Relaxed structures from a DFT study of the aqueous cleavage of the Si-H bond of Si(OSiH3)2(SiH3)-H (a cluster model of silicon's native oxide) by OH⁻; 3 further explicit waters

They can include metastable forms and fragments. Learned potentials proposed many of the starting structures.

The reactants' complex (17 H, 6 O and 4 Si atoms, charge -1, singlet), relaxed in B3LYP-D4 in a continuum of water:
27
pbc="F F F"
Si -2.537 -0.789 -0.234
O -1.219 -0.561 0.744
Si -0.007 -1.359 1.525
Si 0.181 -0.441 3.676
O 1.382 -1.149 0.664
Si 2.827 -0.338 0.674
H -0.318 -2.808 1.501
O 0.401 1.409 -2.392
O 0.523 -1.199 -2.25
O -1.788 2.037 -3.658
O 0.043 2.105 0.107
H -2.483 0.197 -1.333
H -3.763 -0.575 0.57
H -2.524 -2.17 -0.771
H 0.302 1.038 3.59
H 1.373 -0.984 4.379
H -1.037 -0.781 4.456
H 2.953 0.435 -0.579
H 2.871 0.565 1.849
H 3.921 -1.333 0.765
H 1.199 1.779 -2.795
H 0.495 -0.185 -2.314
H 0.824 -1.367 -1.344
H -2.457 1.471 -3.247
H -0.922 1.8 -3.176
H 0.214 1.858 -0.862
H -0.455 1.347 0.453

The products' complex (17 H, 6 O and 4 Si atoms, charge -1, singlet), relaxed in B3LYP-D4 in a continuum of water:
27
pbc="F F F"
Si 1.159 2.485 1.884
O 0.293 1.988 0.579
Si 0.023 0.669 -0.39
Si 0.878 1.189 -2.506
O -1.625 0.576 -0.535
Si -2.917 -0.315 -0.046
H -2.349 -1.272 -3.317
O 0.644 -0.66 0.232
O 3.195 -0.659 0.992
O 0.157 -3.002 -0.94
O -0.267 -1.381 2.642
H 0.551 3.739 2.389
H 1.132 1.461 2.958
H 2.569 2.747 1.503
H 0.206 2.37 -3.117
H 0.726 0.05 -3.451
H 2.333 1.503 -2.419
H -2.6 -1.764 -0.058
H -4.038 -0.05 -0.979
H -3.324 0.079 1.326
H 0.335 -2.118 -0.508
H 3.16 -0.619 1.959
H 2.237 -0.661 0.706
H -1.699 -1.501 -2.995
H -0.803 -3.111 -0.873
H -0.049 -0.634 3.218
H 0.075 -1.107 1.745

An intermediate (17 H, 6 O and 4 Si atoms, charge -1, singlet), relaxed in B3LYP-D4 in a continuum of water:
27
pbc="F F F"
Si -2.374 -0.82 -2.372
O -0.951 -0.501 -1.637
Si -0.619 -0.245 0.109
Si 0.109 1.972 -0.191
O -0.248 -0.014 1.91
Si -1.305 0.15 3.143
H -2.042 -0.56 0.46
O 0.522 -1.513 0.069
O 2.411 0.097 2.533
O 2.923 -0.869 -1.139
O 1.235 -0.05 -3.265
H -2.137 -0.93 -3.834
H -3.374 0.26 -2.142
H -2.977 -2.094 -1.893
H -0.048 2.54 -1.562
H 1.555 2.105 0.158
H -0.618 2.897 0.73
H -2.261 1.269 2.915
H -0.547 0.435 4.39
H -2.109 -1.085 3.356
H 0.845 -1.718 0.959
H 1.449 0.083 2.305
H 2.852 0.294 1.693
H 3.256 -0.106 -0.644
H 2.082 -1.114 -0.682
H 0.42 -0.199 -2.731
H 1.95 -0.285 -2.636
